Relaxed crystal structures

Ca4Ti4O11 (P1), relaxed in r2SCAN:
{"group": "P1", "cell": {"a": 5.387, "b": 5.472, "c": 7.652, "alpha": 89.98, "beta": 89.75, "gamma": 90.18}, "sites": [["Ca", "1a", 0, 0, 0], ["Ca", "1a", 0.0021, 0.0762, 0.4858], ["Ca", "1a", 0.5005, 0.5905, 0.484], ["Ca", "1a", 0.5144, 0.4963, 0.0123], ["Ti", "1a", 0.008, 0.539, 0.2442], ["Ti", "1a", 0.5025, 0.0435, 0.2461], ["Ti", "1a", 0.5128, 0.0232, 0.7502], ["Ti", "1a", 0.9872, 0.5487, 0.7471], ["O", "1a", 0.0828, 0.5545, 0.9921], ["O", "1a", 0.2075, 0.8318, 0.7051], ["O", "1a", 0.2145, 0.8316, 0.2813], ["O", "1a", 0.3001, 0.3348, 0.2855], ["O", "1a", 0.4246, 0.0689, 0.9927], ["O", "1a", 0.5699, 0.0299, 0.4992], ["O", "1a", 0.6983, 0.7375, 0.7893], ["O", "1a", 0.7149, 0.7524, 0.2127], ["O", "1a", 0.7966, 0.2444, 0.7829], ["O", "1a", 0.7976, 0.2504, 0.2073], ["O", "1a", 0.9389, 0.5162, 0.4986]]}

CaTi2O4 (Cmcm), relaxed in r2SCAN:
{"group": "Cmcm", "cell": {"a": 3.071, "b": 9.704, "c": 10.034}, "sites": [["Ca", "4c", 0, 0.121, 0.25], ["Ti", "8f", 0, 0.3764, 0.064], ["O", "4a", 0, 0, 0], ["O", "4c", 0, 0.4391, 0.25], ["O", "8f", 0, 0.267, 0.6065]]}

CaTi2O4 (Cmcm), relaxed in PBEsol:
{"group": "Cmcm", "cell": {"a": 3.025, "b": 9.699, "c": 10.012}, "sites": [["Ca", "4c", 0, 0.1197, 0.25], ["Ti", "8f", 0, 0.3757, 0.0647], ["O", "4a", 0, 0, 0], ["O", "4c", 0, 0.4378, 0.25], ["O", "8f", 0, 0.2672, 0.6074]]}
